Relaxed structures from a DFT study of Pt on Ge's site in Ge (Fd-3m)

They can include metastable forms and reference structures, such as a clean host or a free molecule. Learned potentials proposed many of the starting structures, and made any amorphous part.

A periodic cell (Ge215Pt), relaxed in HSE06:
216
Lattice="-16.9712 0.0001 0 -0.0001 16.9732 0 0 0 -16.9735" pbc="T T T"
Ge -16.267 0.701 -16.27
Ge -10.617 0.697 -16.27
Ge -4.945 0.7 -16.27
Ge -13.44 3.543 -16.27
Ge -7.768 3.546 -16.269
Ge -2.119 3.542 -16.27
Ge -16.275 6.397 -16.271
Ge -10.614 6.37 -16.27
Ge -4.902 6.413 -16.271
Ge -13.468 9.204 -16.271
Ge -7.772 9.197 -16.27
Ge -10.613 12.02 -16.27
Ge -4.917 12.012 -16.271
Ge -13.484 14.804 -16.272
Ge -7.771 14.846 -16.27
Ge -2.111 14.819 -16.271
Ge -16.371 11.916 -16.152
Ge -2.015 9.298 -16.147
Ge -12.022 2.124 -14.858
Ge -6.364 2.119 -14.858
Ge -0.707 2.122 -14.859
Ge -14.855 4.968 -14.864
Ge -9.196 4.951 -14.858
Ge -3.531 4.958 -14.854
Ge -12.039 7.784 -14.864
Ge -6.356 7.784 -14.854
Ge -9.193 10.608 -14.859
Ge -12.03 13.432 -14.854
Ge -6.347 13.432 -14.864
Ge -3.531 16.249 -14.864
Ge -14.855 16.258 -14.854
Ge -9.19 16.265 -14.858
Ge -0.695 7.765 -14.79
Ge -14.838 10.595 -14.793
Ge -3.549 10.62 -14.792
Ge -0.72 13.449 -14.793
Ge -13.434 0.705 -13.447
Ge -7.78 0.709 -13.441
Ge -2.12 0.7 -13.45
Ge -16.265 3.543 -13.45
Ge -10.605 3.534 -13.441
Ge -4.952 3.538 -13.446
Ge -2.13 6.348 -13.408
Ge -13.436 6.366 -13.438
Ge -7.777 6.363 -13.446
Ge -16.248 9.177 -13.389
Ge -10.614 9.195 -13.45
Ge -4.966 9.186 -13.408
Ge -13.421 12.03 -13.41
Ge -7.771 12.022 -13.45
Ge -2.138 12.039 -13.389
Ge -16.257 14.866 -13.41
Ge -10.609 14.853 -13.447
Ge -4.949 14.85 -13.438
Ge -14.85 2.125 -12.037
Ge -9.193 2.122 -12.023
Ge -3.536 2.118 -12.037
Ge -12.02 4.949 -12.027
Ge -6.367 4.948 -12.028
Ge -0.702 4.938 -12.012
Ge -14.834 7.763 -11.991
Ge -9.197 7.779 -12.037
Ge -3.541 7.774 -12.007
Ge -12.01 10.603 -12.013
Ge -6.376 10.613 -12.012
Ge -0.707 10.608 -12.005
Ge -14.845 13.443 -12.007
Ge -9.189 13.437 -12.037
Ge -3.552 13.453 -11.992
Ge -12.019 16.268 -12.029
Ge -6.366 16.267 -12.027
Ge -0.712 16.277 -12.013
Ge -16.261 0.719 -10.612
Ge -10.607 0.707 -10.608
Ge -4.951 0.711 -10.615
Ge -13.434 3.532 -10.615
Ge -7.779 3.536 -10.608
Ge -2.124 3.524 -10.611
Ge -16.261 6.351 -10.596
Ge -10.603 6.364 -10.614
Ge -4.959 6.356 -10.603
Ge -13.421 9.191 -10.596
Ge -7.791 9.191 -10.611
Ge -2.124 9.191 -10.599
Ge -16.261 12.025 -10.6
Ge -10.595 12.025 -10.612
Ge -4.964 12.025 -10.596
Ge -13.427 14.86 -10.603
Ge -7.783 14.853 -10.615
Ge -2.124 14.866 -10.596
Ge -12.022 2.122 -9.194
Ge -6.364 2.122 -9.194
Ge -0.707 2.121 -9.194
Ge -14.845 4.937 -9.188
Ge -3.54 4.937 -9.199
Ge -9.193 4.951 -9.194
Ge -12.008 7.775 -9.188
Ge -6.378 7.775 -9.199
Ge -0.707 7.772 -9.194
Ge -14.843 10.608 -9.194
Ge -9.193 10.608 -9.194
Ge -3.543 10.608 -9.194
Ge -12.008 13.441 -9.2
Ge -6.378 13.441 -9.188
Ge -0.707 13.444 -9.194
Ge -14.846 16.28 -9.2
Ge -9.193 16.265 -9.194
Ge -3.54 16.28 -9.188
Ge -13.434 0.711 -7.773
Ge -7.778 0.707 -7.779
Ge -2.124 0.72 -7.776
Ge -16.261 3.524 -7.776
Ge -10.607 3.536 -7.779
Ge -4.951 3.532 -7.773
Ge -13.427 6.356 -7.784
Ge -7.783 6.364 -7.773
Ge -2.124 6.351 -7.792
Ge -16.261 9.191 -7.788
Ge -10.595 9.191 -7.776
Ge -4.964 9.191 -7.791
Ge -13.421 12.026 -7.792
Ge -7.791 12.025 -7.776
Ge -2.124 12.025 -7.788
Ge -16.261 14.866 -7.792
Ge -10.603 14.853 -7.773
Ge -4.959 14.86 -7.785
Ge -14.85 2.118 -6.351
Ge -9.193 2.122 -6.364
Ge -3.536 2.126 -6.351
Ge -12.019 4.948 -6.359
Ge -6.366 4.949 -6.36
Ge -0.712 4.939 -6.375
Ge -14.844 7.774 -6.38
Ge -9.189 7.779 -6.35
Ge -3.552 7.763 -6.396
Ge -12.01 10.613 -6.375
Ge -6.376 10.604 -6.375
Ge -0.707 10.608 -6.382
Ge -9.197 13.437 -6.351
Ge -3.541 13.443 -6.38
Ge -14.834 13.453 -6.396
Ge -12.02 16.268 -6.36
Ge -6.367 16.268 -6.359
Ge -0.702 16.278 -6.376
Ge -16.256 6.35 -4.978
Ge -13.421 9.186 -4.978
Ge -2.138 9.178 -4.999
Ge -16.248 12.039 -4.999
Ge -4.965 12.031 -4.978
Ge -2.129 14.868 -4.979
Ge -16.265 0.7 -4.938
Ge -10.605 0.709 -4.947
Ge -4.951 0.705 -4.941
Ge -13.434 3.538 -4.941
Ge -7.78 3.534 -4.947
Ge -2.12 3.543 -4.938
Ge -10.609 6.364 -4.941
Ge -4.949 6.366 -4.949
Ge -7.771 9.195 -4.937
Ge -10.614 12.022 -4.938
Ge -13.436 14.851 -4.95
Ge -7.776 14.853 -4.941
Ge -0.72 7.767 -3.595
Ge -14.837 10.621 -3.595
Ge -3.548 10.596 -3.595
Ge -0.694 13.451 -3.597
Ge -12.022 2.119 -3.529
Ge -6.363 2.125 -3.529
Ge -0.707 2.122 -3.528
Ge -14.855 4.959 -3.533
Ge -9.19 4.952 -3.529
Ge -3.531 4.968 -3.523
Ge -12.03 7.785 -3.533
Ge -6.346 7.784 -3.523
Ge -9.193 10.608 -3.528
Ge -12.039 13.433 -3.523
Ge -6.356 13.432 -3.533
Ge -14.854 16.249 -3.523
Ge -9.196 16.265 -3.529
Ge -3.531 16.258 -3.533
Ge -16.371 9.301 -2.237
Ge -2.014 11.918 -2.239
Ge -13.44 0.7 -2.118
Ge -7.768 0.697 -2.118
Ge -2.119 0.701 -2.117
Ge -16.267 3.542 -2.117
Ge -10.617 3.547 -2.118
Ge -4.945 3.543 -2.118
Ge -13.484 6.413 -2.116
Ge -7.771 6.37 -2.118
Ge -2.111 6.397 -2.116
Ge -10.613 9.197 -2.117
Ge -4.917 9.204 -2.116
Ge -13.468 12.013 -2.116
Ge -7.772 12.02 -2.117
Ge -16.274 14.82 -2.117
Ge -10.614 14.847 -2.118
Ge -4.902 14.803 -2.116
Ge -14.853 2.122 -0.707
Ge -9.193 2.122 -0.707
Ge -3.533 2.122 -0.707
Ge -12.047 4.977 -0.712
Ge -6.338 4.976 -0.702
Ge -0.707 4.966 -0.707
Ge -9.193 7.782 -0.707
Ge -14.948 7.878 -0.737
Ge -3.438 7.877 -0.676
Ge -12.037 10.608 -0.707
Ge -6.348 10.608 -0.707
Pt -0.711 10.607 -0.707
Ge -14.948 13.339 -0.677
Ge -3.437 13.339 -0.738
Ge -9.193 13.434 -0.707
Ge -12.047 16.24 -0.702
Ge -6.338 16.24 -0.712
Ge -0.707 16.25 -0.707

A periodic cell (Ge215Pt, charge +1, net moment 1 μB), relaxed in HSE06:
216
Lattice="-16.9712 0.0001 0 -0.0001 16.9732 0 0 0 -16.9735" pbc="T T T"
Ge -16.265 0.71 -16.268
Ge -10.608 0.706 -16.265
Ge -4.949 0.707 -16.267
Ge -13.439 3.539 -16.267
Ge -7.784 3.53 -16.262
Ge -2.123 3.535 -16.265
Ge -16.274 6.368 -16.263
Ge -10.608 6.366 -16.267
Ge -13.429 9.195 -16.267
Ge -7.78 9.192 -16.265
Ge -16.276 12.01 -16.343
Ge -10.604 12.022 -16.268
Ge -4.948 12.013 -16.262
Ge -7.776 14.849 -16.267
Ge -13.429 14.859 -16.263
Ge -2.12 14.857 -16.267
Ge -4.967 6.348 -16.25
Ge -2.141 9.176 -16.246
Ge -12.024 2.122 -14.854
Ge -6.368 2.116 -14.851
Ge -0.708 2.122 -14.852
Ge -9.198 4.947 -14.851
Ge -14.851 4.952 -14.851
Ge -14.873 10.593 -14.877
Ge -9.193 10.608 -14.852
Ge -12.021 13.435 -14.858
Ge -6.363 13.436 -14.851
Ge -0.723 13.413 -14.877
Ge -14.852 16.266 -14.858
Ge -9.193 16.264 -14.854
Ge -3.541 4.941 -14.847
Ge -12.019 7.776 -14.849
Ge -6.374 7.774 -14.846
Ge -0.716 7.762 -14.835
Ge -3.554 10.6 -14.834
Ge -3.539 16.268 -14.849
Ge -13.449 12.029 -13.453
Ge -16.258 14.838 -13.453
Ge -13.437 0.707 -13.438
Ge -7.781 0.703 -13.436
Ge -2.121 0.707 -13.438
Ge -16.267 3.537 -13.439
Ge -10.611 3.533 -13.436
Ge -4.956 3.527 -13.432
Ge -2.138 6.348 -13.42
Ge -13.438 6.366 -13.438
Ge -7.787 6.359 -13.432
Ge -16.274 9.19 -13.44
Ge -10.608 9.195 -13.438
Ge -4.968 9.178 -13.419
Ge -7.778 12.02 -13.438
Ge -2.125 12.013 -13.439
Ge -4.949 14.849 -13.438
Ge -10.607 14.85 -13.438
Ge -14.851 2.123 -12.026
Ge -9.194 2.12 -12.023
Ge -3.537 2.116 -12.019
Ge -6.367 4.948 -12.02
Ge -0.706 4.943 -12.015
Ge -12.024 4.95 -12.022
Ge -14.851 7.779 -12.024
Ge -9.198 7.779 -12.019
Ge -3.541 7.774 -12.013
Ge -12.031 10.604 -12.033
Ge -6.372 10.609 -12.015
Ge -0.709 10.606 -12.022
Ge -14.854 13.434 -12.026
Ge -9.192 13.436 -12.026
Ge -3.536 13.436 -12.024
Ge -12.021 16.266 -12.027
Ge -6.365 16.263 -12.022
Ge -0.711 16.256 -12.034
Ge -16.264 0.704 -10.616
Ge -10.608 0.707 -10.609
Ge -4.951 0.703 -10.606
Ge -13.438 3.536 -10.608
Ge -7.781 3.533 -10.606
Ge -2.125 3.53 -10.603
Ge -16.267 6.366 -10.609
Ge -10.611 6.364 -10.606
Ge -4.956 6.359 -10.6
Ge -13.439 9.195 -10.611
Ge -7.784 9.19 -10.602
Ge -2.123 9.192 -10.607
Ge -16.266 12.021 -10.609
Ge -10.61 12.023 -10.616
Ge -4.949 12.02 -10.609
Ge -7.779 14.849 -10.608
Ge -2.121 14.849 -10.611
Ge -13.434 14.853 -10.613
Ge -12.021 2.123 -9.196
Ge -6.364 2.12 -9.193
Ge -0.706 2.12 -9.192
Ge -3.537 4.947 -9.189
Ge -14.851 4.953 -9.195
Ge -9.194 4.951 -9.193
Ge -12.024 7.782 -9.194
Ge -6.368 7.779 -9.189
Ge -0.708 7.78 -9.194
Ge -14.85 10.609 -9.196
Ge -9.195 10.61 -9.192
Ge -3.535 10.608 -9.194
Ge -12.019 13.439 -9.2
Ge -6.361 13.436 -9.195
Ge -0.706 13.437 -9.196
Ge -14.848 16.269 -9.2
Ge -9.191 16.266 -9.196
Ge -3.533 16.264 -9.194
Ge -13.435 0.71 -7.782
Ge -7.778 0.707 -7.779
Ge -2.122 0.706 -7.778
Ge -16.264 3.544 -7.776
Ge -10.607 3.537 -7.779
Ge -4.951 3.533 -7.775
Ge -13.437 6.366 -7.779
Ge -7.781 6.364 -7.775
Ge -2.121 6.366 -7.779
Ge -16.265 9.196 -7.782
Ge -10.608 9.193 -7.778
Ge -4.949 9.195 -7.779
Ge -13.432 12.024 -7.787
Ge -7.771 12.023 -7.776
Ge -2.119 12.022 -7.782
Ge -16.263 14.855 -7.787
Ge -10.604 14.852 -7.782
Ge -4.949 14.85 -7.779
Ge -14.848 2.128 -6.368
Ge -9.191 2.123 -6.365
Ge -3.533 2.121 -6.362
Ge -12.021 4.954 -6.365
Ge -6.365 4.95 -6.362
Ge -0.711 4.961 -6.355
Ge -14.852 7.785 -6.365
Ge -9.193 7.782 -6.363
Ge -3.539 7.776 -6.367
Ge -12.018 10.618 -6.369
Ge -6.354 10.604 -6.355
Ge -0.704 10.611 -6.367
Ge -14.84 13.447 -6.378
Ge -9.187 13.439 -6.368
Ge -3.53 13.435 -6.365
Ge -12.017 16.27 -6.369
Ge -6.36 16.266 -6.365
Ge -0.698 16.269 -6.368
Ge -16.263 0.714 -4.954
Ge -10.604 0.71 -4.951
Ge -13.434 3.541 -4.952
Ge -13.428 9.19 -4.958
Ge -2.12 9.195 -4.957
Ge -16.254 12.033 -4.968
Ge -10.6 12.024 -4.954
Ge -13.431 14.856 -4.955
Ge -7.774 14.853 -4.952
Ge -2.125 14.859 -4.958
Ge -4.949 0.707 -4.949
Ge -7.779 3.536 -4.948
Ge -2.12 3.539 -4.947
Ge -16.258 6.381 -4.937
Ge -10.607 6.366 -4.949
Ge -4.949 6.366 -4.948
Ge -7.776 9.195 -4.948
Ge -4.935 12.029 -4.937
Ge -14.835 10.635 -3.551
Ge -12.019 2.128 -3.538
Ge -6.361 2.123 -3.535
Ge -0.706 2.124 -3.536
Ge -14.853 4.954 -3.533
Ge -9.192 4.953 -3.535
Ge -3.536 4.952 -3.535
Ge -12.021 7.785 -3.534
Ge -6.363 7.779 -3.535
Ge -0.722 7.805 -3.512
Ge -9.191 10.609 -3.536
Ge -3.511 10.593 -3.513
Ge -12.008 13.447 -3.546
Ge -6.361 13.433 -3.532
Ge -0.681 13.451 -3.55
Ge -14.84 16.279 -3.546
Ge -9.187 16.269 -3.538
Ge -3.53 16.266 -3.534
Ge -13.432 0.714 -2.123
Ge -7.771 0.704 -2.122
Ge -2.119 0.71 -2.121
Ge -16.266 3.537 -2.12
Ge -10.61 3.544 -2.122
Ge -4.949 3.537 -2.119
Ge -13.449 6.381 -2.128
Ge -7.777 6.366 -2.119
Ge -2.125 6.368 -2.112
Ge -10.604 9.196 -2.121
Ge -4.948 9.19 -2.112
Ge -16.275 9.272 -2.111
Ge -13.419 12.033 -2.131
Ge -7.778 12.021 -2.12
Ge -2.044 12.01 -2.11
Ge -4.934 14.837 -2.128
Ge -16.254 14.868 -2.131
Ge -10.6 14.855 -2.123
Ge -14.85 2.124 -0.708
Ge -9.195 2.12 -0.708
Ge -3.535 2.122 -0.707
Ge -6.372 4.943 -0.708
Ge -12.031 4.961 -0.703
Ge -0.709 4.95 -0.705
Ge -14.874 7.805 -0.692
Ge -9.193 7.78 -0.707
Ge -3.553 7.763 -0.698
Ge -12.019 10.611 -0.71
Ge -6.365 10.606 -0.705
Pt -0.746 10.568 -0.668
Ge -9.191 13.437 -0.708
Ge -3.51 13.413 -0.692
Ge -14.837 13.45 -0.733
Ge -12.018 16.269 -0.716
Ge -6.354 16.256 -0.703
Ge -0.704 16.268 -0.71

A periodic cell (Ge215Pt, charge -2), relaxed in HSE06:
216
Lattice="-16.9712 0.0001 0 -0.0001 16.9732 0 0 0 -16.9735" pbc="T T T"
Ge -2.153 9.162 -16.49
Ge -16.233 12.054 -16.49
Ge -16.266 0.706 -16.265
Ge -10.593 0.722 -16.262
Ge -4.951 0.71 -16.264
Ge -13.436 3.533 -16.264
Ge -7.794 3.521 -16.262
Ge -2.12 3.537 -16.265
Ge -5.008 6.307 -16.257
Ge -16.255 6.362 -16.263
Ge -10.605 6.364 -16.264
Ge -13.434 9.184 -16.263
Ge -7.778 9.195 -16.265
Ge -10.609 12.021 -16.265
Ge -4.953 12.032 -16.263
Ge -13.379 14.909 -16.257
Ge -7.782 14.851 -16.264
Ge -2.132 14.854 -16.263
Ge -0.76 7.817 -14.946
Ge -3.498 10.556 -14.946
Ge -14.888 10.66 -14.946
Ge -0.656 13.399 -14.946
Ge -12.024 2.12 -14.847
Ge -6.363 2.123 -14.847
Ge -0.708 2.121 -14.847
Ge -14.856 4.943 -14.846
Ge -3.54 4.946 -14.847
Ge -9.192 4.952 -14.847
Ge -12.014 7.785 -14.846
Ge -6.369 7.775 -14.847
Ge -9.193 10.608 -14.847
Ge -12.018 13.441 -14.847
Ge -6.372 13.431 -14.846
Ge -14.846 16.27 -14.847
Ge -9.195 16.264 -14.847
Ge -3.53 16.273 -14.846
Ge -2.108 6.382 -13.467
Ge -16.284 9.213 -13.525
Ge -4.932 9.208 -13.467
Ge -13.454 12.008 -13.467
Ge -2.103 12.003 -13.525
Ge -16.279 14.833 -13.467
Ge -13.439 0.71 -13.429
Ge -7.775 0.703 -13.436
Ge -2.122 0.711 -13.426
Ge -16.265 3.532 -13.426
Ge -10.611 3.54 -13.436
Ge -4.947 3.533 -13.429
Ge -13.44 6.369 -13.442
Ge -7.782 6.368 -13.429
Ge -10.603 9.194 -13.426
Ge -7.783 12.022 -13.426
Ge -10.605 14.848 -13.429
Ge -4.946 14.847 -13.442
Ge -14.877 7.806 -12.069
Ge -0.708 10.608 -12.066
Ge -3.509 13.41 -12.069
Ge -14.852 2.118 -12.009
Ge -9.193 2.121 -12.025
Ge -3.534 2.125 -12.009
Ge -12.027 4.956 -12.022
Ge -6.36 4.954 -12.019
Ge -0.715 4.961 -12.031
Ge -9.19 7.781 -12.009
Ge -3.531 7.784 -12.043
Ge -12.032 10.615 -12.031
Ge -6.354 10.601 -12.031
Ge -14.855 13.432 -12.043
Ge -9.197 13.435 -12.009
Ge -12.026 16.261 -12.019
Ge -6.359 16.26 -12.022
Ge -0.701 16.255 -12.031
Ge -16.267 0.696 -10.602
Ge -10.608 0.706 -10.61
Ge -4.947 0.701 -10.603
Ge -13.439 3.542 -10.603
Ge -7.778 3.536 -10.61
Ge -2.119 3.547 -10.602
Ge -16.269 6.384 -10.626
Ge -10.614 6.368 -10.603
Ge -4.94 6.375 -10.614
Ge -13.456 9.197 -10.626
Ge -7.768 9.196 -10.602
Ge -2.115 9.201 -10.627
Ge -16.272 12.015 -10.627
Ge -10.619 12.02 -10.602
Ge -4.931 12.018 -10.626
Ge -13.447 14.841 -10.614
Ge -7.773 14.848 -10.603
Ge -2.118 14.831 -10.626
Ge -12.023 2.121 -9.194
Ge -6.363 2.121 -9.194
Ge -0.708 2.121 -9.194
Ge -14.857 4.967 -9.202
Ge -9.193 4.951 -9.194
Ge -3.53 4.967 -9.186
Ge -12.039 7.786 -9.202
Ge -6.347 7.786 -9.186
Ge -0.708 7.792 -9.194
Ge -14.863 10.608 -9.194
Ge -9.193 10.608 -9.194
Ge -3.524 10.608 -9.194
Ge -12.039 13.43 -9.186
Ge -6.347 13.43 -9.202
Ge -0.708 13.424 -9.194
Ge -14.857 16.248 -9.186
Ge -3.53 16.248 -9.202
Ge -9.193 16.264 -9.194
Ge -13.439 0.701 -7.785
Ge -7.778 0.706 -7.778
Ge -2.119 0.696 -7.786
Ge -16.267 3.547 -7.786
Ge -10.608 3.536 -7.778
Ge -4.947 3.542 -7.785
Ge -13.447 6.375 -7.775
Ge -7.773 6.368 -7.785
Ge -2.118 6.384 -7.762
Ge -16.272 9.201 -7.761
Ge -10.619 9.196 -7.786
Ge -4.931 9.197 -7.762
Ge -13.456 12.018 -7.762
Ge -7.768 12.02 -7.786
Ge -2.115 12.015 -7.761
Ge -16.269 14.832 -7.762
Ge -10.614 14.848 -7.785
Ge -4.94 14.841 -7.775
Ge -14.852 2.125 -6.379
Ge -9.193 2.121 -6.363
Ge -3.534 2.118 -6.379
Ge -12.026 4.954 -6.37
Ge -6.359 4.956 -6.366
Ge -0.7 4.961 -6.357
Ge -9.197 7.781 -6.379
Ge -12.032 10.601 -6.357
Ge -6.354 10.615 -6.357
Ge -9.19 13.435 -6.379
Ge -12.027 16.26 -6.366
Ge -6.361 16.261 -6.37
Ge -0.715 16.255 -6.357
Ge -14.855 7.784 -6.345
Ge -3.509 7.806 -6.319
Ge -0.708 10.608 -6.323
Ge -14.877 13.41 -6.319
Ge -3.531 13.432 -6.345
Ge -16.265 0.711 -4.962
Ge -10.611 0.703 -4.952
Ge -4.947 0.71 -4.96
Ge -13.439 3.533 -4.96
Ge -7.775 3.54 -4.952
Ge -2.122 3.531 -4.963
Ge -10.605 6.368 -4.96
Ge -7.783 9.194 -4.963
Ge -10.603 12.022 -4.962
Ge -7.782 14.848 -4.96
Ge -16.279 6.382 -4.922
Ge -4.946 6.369 -4.947
Ge -13.454 9.208 -4.921
Ge -2.103 9.213 -4.863
Ge -16.284 12.003 -4.863
Ge -4.933 12.008 -4.921
Ge -13.44 14.847 -4.947
Ge -2.108 14.833 -4.921
Ge -12.024 2.123 -3.541
Ge -6.363 2.12 -3.541
Ge -0.708 2.121 -3.541
Ge -14.846 4.946 -3.542
Ge -3.53 4.943 -3.542
Ge -9.195 4.952 -3.541
Ge -12.018 7.775 -3.542
Ge -6.372 7.785 -3.542
Ge -9.193 10.608 -3.541
Ge -12.014 13.431 -3.542
Ge -6.369 13.441 -3.542
Ge -14.856 16.273 -3.542
Ge -9.192 16.264 -3.541
Ge -3.54 16.27 -3.542
Ge -0.656 7.817 -3.442
Ge -14.888 10.556 -3.442
Ge -3.498 10.66 -3.442
Ge -0.76 13.399 -3.442
Ge -13.436 0.71 -2.125
Ge -7.794 0.722 -2.126
Ge -2.12 0.706 -2.123
Ge -16.266 3.537 -2.123
Ge -10.593 3.521 -2.126
Ge -4.951 3.533 -2.125
Ge -13.378 6.307 -2.131
Ge -7.782 6.364 -2.125
Ge -2.132 6.362 -2.126
Ge -10.609 9.195 -2.123
Ge -4.953 9.184 -2.126
Ge -13.434 12.032 -2.126
Ge -7.778 12.021 -2.123
Ge -16.255 14.854 -2.126
Ge -10.605 14.851 -2.125
Ge -5.008 14.909 -2.131
Ge -16.233 9.162 -1.899
Ge -2.153 12.054 -1.899
Ge -14.852 2.121 -0.707
Ge -9.193 2.121 -0.707
Ge -3.534 2.121 -0.707
Ge -11.989 4.917 -0.704
Ge -6.397 4.917 -0.711
Ge -0.708 4.954 -0.707
Ge -14.76 7.688 -0.705
Ge -3.627 7.688 -0.71
Ge -9.193 7.781 -0.707
Ge -12.026 10.608 -0.707
Ge -6.361 10.608 -0.707
Pt -0.708 10.608 -0.707
Ge -9.193 13.435 -0.707
Ge -14.76 13.527 -0.71
Ge -3.627 13.527 -0.705
Ge -11.989 16.298 -0.711
Ge -6.398 16.298 -0.704
Ge -0.708 16.261 -0.707
